Relaxed structures: Fm-3m ScB12(100) on Pnma NiSi(001)

2 cells of ScB12(100) on 3 of NiSi(001), with [011] along [100]; the film is strained by −2.3% and −4.6% in the plane and +3.1% along its normal. The learned potential PET-MAD placed the film on the substrate, for up to three pairs of terminations. DFT then relaxed up to 6 Å on each side of the interface, with the rest of the substrate held and the rest of the film rigid, and the same atoms of each slab alone.

The interface (72 B, 30 Ni, 6 Sc and 30 Si atoms), relaxed in r2SCAN+rVV10:
138
Lattice="0 5.109 0 -9.9855 0 0 0 0 38.4" pbc="T T F"
Si -7.488 0.936 7.191
Si -4.159 0.936 7.191
Si -0.831 0.936 7.191
Ni -9.154 2.421 7.608
Ni -5.825 2.421 7.608
Ni -2.497 2.421 7.608
Ni -9.153 5.022 8.27
Ni -5.824 5.022 8.27
Ni -2.496 5.022 8.27
Si -7.489 3.463 8.745
Si -4.161 3.463 8.745
Si -0.832 3.463 8.745
Si -9.153 1.612 9.762
Si -5.825 1.612 9.762
Si -2.496 1.612 9.762
Ni -7.489 0.024 10.318
Ni -4.161 0.024 10.318
Ni -0.832 0.024 10.318
Ni -7.489 2.599 10.978
Ni -4.161 2.599 10.978
Ni -0.832 2.599 10.978
Si -9.153 4.193 11.575
Si -5.824 4.193 11.575
Si -2.496 4.193 11.575
Si -7.489 0.914 12.489
Si -4.161 0.914 12.489
Si -0.832 0.914 12.489
Ni -9.153 2.513 13.078
Ni -5.825 2.513 13.078
Ni -2.496 2.513 13.078
Ni -9.153 5.068 13.761
Ni -5.825 5.068 13.761
Ni -2.496 5.068 13.761
Si -7.489 3.469 14.349
Si -4.161 3.469 14.349
Si -0.832 3.469 14.349
Si -5.851 1.621 15.291
Si -2.483 1.617 15.291
Si -9.181 1.669 15.282
Ni -4.163 0.04 15.844
Ni -7.59 0.035 15.884
Ni -0.776 0.019 15.921
Ni -7.498 2.616 16.54
Ni -4.165 2.586 16.492
Ni -0.869 2.584 16.582
Si -5.85 4.183 17.091
Si -2.512 4.168 17.153
Si -9.167 4.171 17.313
Si -4.198 0.846 18.009
Si -7.512 1 18.057
Si -0.8 0.934 18.152
Ni -2.892 2.519 18.709
Ni -5.645 2.574 18.663
Ni -9.21 2.504 18.819
Ni -5.881 5.087 19.209
Ni -2.512 5.048 19.279
Ni -9.014 0.042 19.481
Si -7.4 3.316 19.932
Si -1.126 2.926 20.047
Si -4.183 3.781 20.154
B -8.144 1.602 20.848
B -2.833 1.761 20.758
B -0.916 4.721 20.922
B -6.389 1.248 21.066
B -5.941 4.686 21.119
B -7.639 5.057 21.195
B -2.592 0.098 21.29
B -1.271 1.2 21.403
B -3.781 2.503 22.056
B -8.811 2.451 22.176
B -0.111 3.781 22.201
B -5.444 2.08 22.284
B -5.138 3.8 22.256
B -8.443 4.125 22.421
B -3.447 4.193 22.389
B -0.448 2.109 22.528
B -4.457 1.434 23.582
B -6.11 3.028 23.609
B -7.758 3.052 23.604
B -2.779 3.112 23.585
B -1.145 3.205 23.636
B -9.443 4.838 23.637
B -4.456 4.863 23.622
Sc -6.955 0.551 23.736
B -9.366 1.399 23.653
Sc -1.926 0.562 23.794
B -3.481 2.151 24.828
B -5.416 4.083 24.829
B -8.477 2.156 24.878
B -0.389 4.091 24.876
B -5.157 2.389 25.01
B -0.197 2.372 24.972
B -8.684 3.859 24.989
B -3.725 3.862 24.985
B -7.683 1.318 26.078
B -2.69 1.318 26.078
B -6.175 4.903 26.094
B -1.182 4.903 26.094
B -5.987 1.516 26.197
B -0.994 1.516 26.197
B -7.875 4.712 26.194
B -2.882 4.712 26.194
B -8.583 0.609 27.436
B -5.237 0.597 27.425
B -3.59 0.609 27.436
B -0.245 0.597 27.425
B -6.973 2.243 27.439
B -1.981 2.243 27.439
Sc -9.429 3.106 27.422
Sc -4.436 3.106 27.422
B -6.964 3.925 27.419
B -1.971 3.925 27.419
B -5.997 4.716 28.61
B -1.004 4.716 28.61
B -7.827 1.462 28.743
B -2.834 1.462 28.743
B -7.721 4.838 28.73
B -2.729 4.838 28.73
B -6.119 1.354 28.752
B -1.126 1.354 28.752
B -5.202 3.879 29.818
B -0.209 3.879 29.818
B -8.498 4.03 30.012
B -3.505 4.03 30.012
B -8.543 2.211 30.073
B -5.357 2.164 30.053
B -3.55 2.211 30.073
B -0.364 2.164 30.053
Sc -6.924 0.521 30.923
Sc -1.931 0.521 30.923
B -9.501 1.202 31.114
B -4.508 1.202 31.114
B -7.592 3.214 31.143
B -2.6 3.214 31.143
B -5.91 3.33 31.319
B -0.918 3.33 31.319
B -9.595 4.605 31.307
B -4.603 4.605 31.307

The strained slab of Fm-3m ScB12(100) alone (72 B and 6 Sc atoms), relaxed in r2SCAN+rVV10:
78
Lattice="0 5.109 0 -9.9855 0 0 0 0 24" pbc="T T F"
B -7.642 5.106 6.939
B -2.649 5.105 6.938
B -6.456 1.139 6.963
B -1.463 1.139 6.964
B -8.012 1.551 6.99
B -3.019 1.551 6.99
B -6.093 4.686 6.992
B -1.101 4.686 6.992
B -8.91 2.493 7.896
B -3.917 2.493 7.896
B -5.185 3.753 7.896
B -0.192 3.752 7.896
B -5.562 2.099 8.044
B -0.569 2.099 8.044
B -8.532 4.146 8.029
B -3.539 4.146 8.029
B -9.549 1.412 9.308
B -4.556 1.412 9.308
B -7.873 3.145 9.306
B -6.22 3.119 9.31
B -2.88 3.145 9.306
B -1.227 3.119 9.31
B -9.526 4.83 9.307
B -4.533 4.83 9.307
Sc -7.043 0.571 9.522
Sc -2.051 0.571 9.522
B -8.581 2.155 10.54
B -3.588 2.155 10.54
B -5.504 4.093 10.547
B -0.511 4.093 10.547
B -5.273 2.39 10.701
B -0.281 2.39 10.701
B -8.816 3.858 10.704
B -3.823 3.858 10.704
B -7.787 1.323 11.782
B -2.794 1.323 11.782
B -6.279 4.908 11.799
B -1.287 4.908 11.799
B -6.091 1.521 11.901
B -1.099 1.521 11.901
B -7.98 4.716 11.899
B -2.987 4.716 11.899
B -8.687 0.614 13.14
B -5.342 0.602 13.13
B -3.694 0.614 13.14
B -0.349 0.602 13.13
B -7.078 2.248 13.144
B -2.085 2.248 13.144
Sc -9.533 3.111 13.127
Sc -4.54 3.111 13.127
B -7.068 3.929 13.123
B -2.075 3.929 13.123
B -6.101 4.721 14.314
B -1.108 4.721 14.314
B -7.932 1.466 14.448
B -2.939 1.466 14.448
B -7.826 4.843 14.435
B -2.833 4.843 14.435
B -6.223 1.359 14.456
B -1.23 1.359 14.456
B -5.306 3.884 15.522
B -0.313 3.884 15.522
B -8.602 4.035 15.717
B -3.61 4.035 15.717
B -8.647 2.216 15.777
B -5.461 2.169 15.758
B -3.654 2.216 15.777
B -0.468 2.169 15.758
Sc -7.028 0.526 16.628
Sc -2.036 0.526 16.628
B -9.605 1.207 16.818
B -4.612 1.207 16.818
B -7.697 3.219 16.847
B -2.704 3.219 16.847
B -6.015 3.335 17.023
B -1.022 3.335 17.023
B -9.7 4.61 17.011
B -4.707 4.61 17.011

The interface (72 B, 30 Ni, 6 Sc and 30 Si atoms), relaxed in r2SCAN+rVV10:
138
Lattice="0 5.109 0 -9.9855 0 0 0 0 38.4" pbc="T T F"
Si -7.488 0.936 7.221
Si -4.159 0.936 7.221
Si -0.831 0.936 7.221
Ni -9.154 2.421 7.638
Ni -5.825 2.421 7.638
Ni -2.497 2.421 7.638
Ni -9.153 5.022 8.3
Ni -5.824 5.022 8.3
Ni -2.496 5.022 8.3
Si -7.489 3.463 8.776
Si -4.161 3.463 8.776
Si -0.832 3.463 8.776
Si -9.153 1.612 9.793
Si -5.825 1.612 9.793
Si -2.496 1.612 9.793
Ni -7.489 0.024 10.348
Ni -4.161 0.024 10.348
Ni -0.832 0.024 10.348
Ni -7.489 2.599 11.009
Ni -4.161 2.599 11.009
Ni -0.832 2.599 11.009
Si -9.153 4.193 11.605
Si -5.824 4.193 11.605
Si -2.496 4.193 11.605
Si -7.489 0.914 12.52
Si -4.161 0.914 12.52
Si -0.832 0.914 12.52
Ni -9.153 2.513 13.109
Ni -5.825 2.513 13.109
Ni -2.496 2.513 13.109
Ni -9.153 5.068 13.791
Ni -5.825 5.068 13.791
Ni -2.496 5.068 13.791
Si -7.489 3.469 14.38
Si -4.161 3.469 14.38
Si -0.832 3.469 14.38
Si -9.191 1.638 15.319
Si -5.805 1.65 15.313
Si -2.51 1.627 15.294
Ni -4.175 0.032 15.916
Ni -0.853 0.035 15.939
Ni -7.474 0.053 15.882
Ni -7.502 2.61 16.517
Ni -4.114 2.574 16.586
Ni -0.912 2.58 16.563
Si -9.139 4.218 17.154
Si -5.826 4.168 17.152
Si -2.529 4.198 17.234
Si -7.498 0.993 18.038
Si -4.215 0.896 18.169
Si -0.817 0.87 18.167
Ni -9.319 2.505 18.551
Ni -5.79 2.454 18.577
Ni -2.405 2.524 18.844
Ni -6.057 4.94 19.378
Ni -2.565 5.086 19.375
Ni -8.829 5.055 19.47
Si -0.735 3.892 19.626
Si -7.548 3.175 19.717
Si -4.232 3.563 19.776
B -3.153 0.792 21.285
B -3.239 2.46 21.258
B -9.915 4.62 21.343
B -5.138 4.606 21.319
B -6.837 4.672 21.341
B -1.718 4.662 21.307
B -8.372 0.758 21.413
B -8.281 2.441 21.466
Sc -5.863 1.808 21.63
Sc -0.802 1.783 21.609
B -4.24 3.455 22.392
B -9.224 3.429 22.5
B -2.435 3.437 22.465
B -4.209 0.152 22.562
B -7.441 3.459 22.59
B -7.535 0.097 22.743
B -2.491 0.073 22.703
B -9.238 0.085 22.756
B -4.976 0.957 23.84
B -9.967 2.686 23.816
B -6.663 2.678 23.838
B -4.947 2.698 23.768
B -1.696 2.656 23.789
B -6.709 0.924 23.936
B -1.744 0.907 23.942
B -0.022 0.941 23.931
Sc -8.325 4.357 25.043
Sc -3.323 4.368 25.024
B -5.795 0.083 25.141
B -9.154 1.894 25.134
B -7.514 1.867 25.145
B -4.167 1.898 25.112
B -2.529 1.877 25.143
B -5.765 3.515 25.117
B -0.829 3.51 25.121
B -0.861 0.073 25.179
B -9.873 0.876 26.372
B -4.88 0.876 26.372
B -6.761 2.786 26.393
B -1.768 2.786 26.393
B -6.579 1.067 26.492
B -1.586 1.067 26.492
B -5.063 2.599 26.489
B -0.07 2.599 26.489
B -9.058 0.025 27.572
B -4.065 0.025 27.572
B -7.575 3.636 27.589
B -2.582 3.636 27.589
B -7.37 0.24 27.719
B -2.377 0.24 27.719
B -9.268 3.426 27.719
B -4.276 3.426 27.719
Sc -5.825 1.83 28.796
Sc -0.832 1.83 28.796
B -8.333 0.975 28.957
B -3.34 0.975 28.957
B -8.327 2.678 28.958
B -3.334 2.678 28.958
B -9.977 4.402 28.956
B -6.651 4.395 28.958
B -4.984 4.402 28.956
B -1.658 4.395 28.958
B -9.329 0.302 30.227
B -4.337 0.302 30.227
B -7.305 3.361 30.203
B -2.312 3.361 30.203
B -8.947 3.757 30.383
B -3.954 3.757 30.383
B -7.686 5.015 30.387
B -2.693 5.015 30.387
B -6.414 2.398 31.247
B -1.421 2.398 31.247
B -6.78 0.83 31.306
B -1.787 0.83 31.306
B -5.235 1.27 31.264
B -0.242 1.27 31.264
B -9.855 2.837 31.3
B -4.862 2.837 31.3

The strained slab of Fm-3m ScB12(100) alone (72 B and 6 Sc atoms), relaxed in r2SCAN+rVV10:
78
Lattice="0 5.109 0 -9.9855 0 0 0 0 24" pbc="T T F"
B -8.587 0.792 6.989
B -3.589 0.791 6.99
B -9.843 4.663 6.969
B -4.845 4.662 6.968
B -8.441 2.462 7.232
B -3.447 2.464 7.232
B -6.494 4.491 7.204
B -1.507 4.494 7.202
Sc -5.871 1.818 7.376
Sc -0.88 1.818 7.377
B -9.27 3.502 8.226
B -7.449 3.466 8.185
B -4.276 3.502 8.228
B -2.456 3.467 8.188
B -7.485 0.189 8.266
B -2.492 0.188 8.271
B -9.187 0.113 8.478
B -4.194 0.114 8.477
B -6.744 2.727 9.522
B -5.027 2.72 9.549
B -1.751 2.727 9.524
B -0.034 2.719 9.549
B -6.736 0.988 9.57
B -1.742 0.988 9.572
B -5.002 0.963 9.656
B -0.008 0.963 9.657
B -7.553 1.891 10.837
B -2.56 1.891 10.838
B -5.907 3.563 10.832
B -0.912 3.563 10.832
Sc -3.396 4.418 10.85
B -5.945 0.129 10.864
B -0.95 0.128 10.865
B -9.191 1.933 10.86
B -4.198 1.932 10.859
Sc -8.389 4.419 10.852
B -9.941 0.913 12.088
B -4.949 0.913 12.088
B -6.829 2.822 12.108
B -1.837 2.822 12.108
B -6.648 1.103 12.207
B -1.655 1.103 12.207
B -5.131 2.635 12.204
B -0.139 2.635 12.204
B -9.127 0.061 13.287
B -4.134 0.061 13.287
B -7.644 3.672 13.304
B -2.651 3.672 13.304
B -7.439 0.276 13.434
B -2.446 0.276 13.434
B -9.337 3.463 13.434
B -4.344 3.463 13.434
Sc -5.894 1.867 14.511
Sc -0.901 1.867 14.511
B -8.402 1.012 14.672
B -3.409 1.012 14.672
B -8.396 2.715 14.673
B -3.403 2.715 14.673
B -6.719 4.431 14.673
B -5.053 4.438 14.671
B -1.727 4.431 14.673
B -0.06 4.438 14.671
B -9.398 0.338 15.943
B -4.405 0.338 15.943
B -7.373 3.398 15.918
B -2.381 3.398 15.918
B -9.016 3.793 16.098
B -4.023 3.793 16.098
B -7.755 5.051 16.102
B -2.762 5.051 16.102
B -6.849 0.867 17.021
B -1.856 0.867 17.021
B -5.304 1.306 16.98
B -0.311 1.306 16.98
B -6.483 2.434 16.962
B -1.49 2.434 16.962
B -9.923 2.873 17.015
B -4.931 2.873 17.015
